Relaxed point defects in InSb3Al2 (P3m1)

Each is one defect in a periodic cell, named by the atoms that it adds and removes. Nearby atoms may have rearranged, and its site needn't be the most stable one. Unless it was free, the lattice is the bulk crystal's, which may come from another functional.

One interstitial H atom (Al18HIn9Sb27, charge +1), loosely relaxed in r2SCAN+rVV10:
55
Lattice="-13.3095 0 0 -6.6547 -11.5263 0 -6.6547 3.8421 10.8848" pbc="T T T"
In -19.974 -11.492 0.041
In -11.073 -11.411 0.047
In -13.343 -7.692 0.005
In -8.929 -7.656 0.001
In -4.493 -7.715 0.045
In -6.68 -3.912 0.045
In -11.062 -3.83 0.009
In -8.879 -0.008 0.031
In -15.14 -4.075 0.221
Sb -17.773 -7.688 2.843
Sb -13.338 -7.677 2.82
Sb -8.921 -7.668 2.808
Sb -11.119 -3.838 2.822
Sb -6.677 -3.84 2.846
Sb -13.328 0.013 2.84
Sb -8.897 0.003 2.835
Sb -4.464 0.007 2.845
Sb -15.558 -3.835 2.945
Al -20.018 -8.942 3.63
Al -15.545 -8.961 3.659
Al -11.123 -8.951 3.674
Al -17.796 -5.142 3.691
Al -13.31 -5.132 3.705
Al -8.907 -5.117 3.668
Al -11.113 -1.281 3.658
Al -6.685 -1.273 3.664
Al -15.545 -1.238 3.684
Sb -20.048 -8.915 6.287
Sb -15.555 -8.94 6.328
Sb -11.136 -8.948 6.349
Sb -8.908 -5.098 6.343
Sb -11.128 -1.268 6.327
Sb -6.677 -1.268 6.332
Sb -17.776 -5.1 6.353
Sb -13.327 -5.113 6.366
Sb -15.557 -1.257 6.35
Al -11.165 1.326 7.023
Al -19.998 -6.372 7.179
Al -15.56 -6.383 7.177
Al -11.113 -6.39 7.2
Al -17.773 -2.539 7.183
Al -13.343 -2.543 7.177
Al -8.899 -2.528 7.16
Al -15.57 1.302 7.188
Al -6.699 1.283 7.172
Sb -11.356 1.481 9.676
Sb -24.4 -6.416 9.848
Sb -19.987 -6.401 9.83
Sb -15.514 -6.37 9.823
Sb -22.252 -2.605 9.818
Sb -13.335 -2.588 9.826
Sb -17.799 -2.539 9.827
Sb -19.927 1.331 9.83
Sb -15.501 1.283 9.843
H -9.812 0.698 9.95

One interstitial H atom (Al18HIn9Sb27, charge -1), loosely relaxed in r2SCAN+rVV10:
55
Lattice="-13.3095 0 0 -6.6547 -11.5263 0 -6.6547 3.8421 10.8848" pbc="T T T"
In -11.084 -3.857 0.097
Sb -15.53 -3.838 2.739
Sb -6.642 -3.837 2.737
Sb -4.436 -0.005 2.748
Sb -17.742 -7.697 2.8
Sb -13.253 -7.604 2.774
Sb -8.921 -7.605 2.776
Sb -13.382 0.066 2.76
Sb -8.799 0.068 2.765
Sb -11.087 -3.553 2.887
Al -11.088 -8.957 3.609
Al -20.029 -8.91 3.604
Al -15.454 -8.906 3.603
Al -17.742 -5.123 3.606
Al -13.238 -5.025 3.583
Al -8.934 -5.023 3.58
Al -15.544 -1.285 3.609
Al -6.636 -1.287 3.61
Al -11.092 -0.726 3.908
H -11.098 0.908 4.754
Sb -20.017 -8.971 6.27
Sb -15.471 -8.97 6.269
Sb -11.091 -8.99 6.29
Sb -13.332 -5.173 6.268
Sb -8.846 -5.17 6.265
Sb -17.745 -5.132 6.287
Sb -15.518 -1.299 6.288
Sb -6.659 -1.301 6.288
Sb -11.09 -1.515 6.435
Al -11.089 1.155 6.546
Al -19.951 -6.432 7.149
Al -15.539 -6.432 7.149
Al -11.088 -6.417 7.127
Al -17.743 -2.562 7.139
Al -13.362 -2.658 7.203
Al -8.817 -2.658 7.202
Al -15.541 1.261 7.162
Al -6.64 1.259 7.161
Sb -11.088 1.278 9.462
Sb -24.403 -6.398 9.784
Sb -19.952 -6.414 9.802
Sb -15.546 -6.416 9.802
Sb -22.16 -2.561 9.842
Sb -13.333 -2.56 9.842
Sb -17.743 -2.534 9.792
Sb -19.943 1.24 9.813
Sb -15.541 1.246 9.813
In -13.214 0.064 10.781
In -8.961 0.063 10.784
In -11.096 3.713 10.794
In -15.532 3.824 10.83
In -6.656 3.82 10.823
In -19.933 -3.852 10.858
In -15.556 -3.856 10.861
In -11.093 -3.843 10.861

One interstitial H atom (Al18HIn9Sb27, atomic moments summing to 0.4 μB), loosely relaxed in r2SCAN+rVV10:
55
Lattice="-13.3095 0 0 -6.6547 -11.5263 0 -6.6547 3.8421 10.8848" pbc="T T T"
In -13.335 -7.701 0.015
Sb -12.794 0.279 2.593
Sb -13.323 -7.695 2.824
Sb -8.887 -7.706 2.804
Sb -17.732 -7.644 2.803
Sb -15.553 -3.895 2.798
Sb -11.103 -3.857 2.806
Sb -6.661 -3.846 2.797
Sb -8.847 0 2.8
Sb -4.515 -0.005 2.799
H -14.506 -0.614 3.165
Al -17.757 -5.119 3.649
Al -13.325 -5.132 3.649
Al -8.875 -5.134 3.616
Al -6.674 -1.287 3.641
Al -15.546 -8.97 3.652
Al -11.107 -8.981 3.651
Al -19.933 -8.875 3.66
Al -15.798 -1.42 3.739
Al -10.99 -1.311 3.662
Sb -19.979 -8.971 6.324
Sb -15.539 -8.968 6.322
Sb -11.103 -8.968 6.315
Sb -17.758 -5.124 6.323
Sb -13.318 -5.128 6.314
Sb -8.859 -5.109 6.28
Sb -11.109 -1.283 6.325
Sb -6.666 -1.288 6.316
Sb -15.575 -1.309 6.381
Al -11.07 -6.387 7.105
Al -19.973 -6.405 7.167
Al -15.54 -6.406 7.167
Al -17.785 -2.579 7.216
Al -13.329 -2.573 7.162
Al -8.884 -2.56 7.168
Al -15.547 1.273 7.161
Al -11.101 1.28 7.159
Al -6.667 1.272 7.161
Sb -24.356 -6.367 9.739
Sb -19.964 -6.406 9.818
Sb -15.542 -6.394 9.82
Sb -22.188 -2.563 9.818
Sb -13.32 -2.555 9.812
Sb -19.975 1.272 9.813
Sb -15.538 1.288 9.813
Sb -11.103 1.276 9.807
Sb -17.777 -2.569 9.861
In -13.265 -7.657 10.74
In -22.19 -7.68 10.87
In -15.533 -3.836 10.877
In -11.104 -3.838 10.872
In -17.752 0.005 10.877
In -13.321 0.003 10.872
In -8.89 -0.001 10.871
In -11.094 3.825 10.873
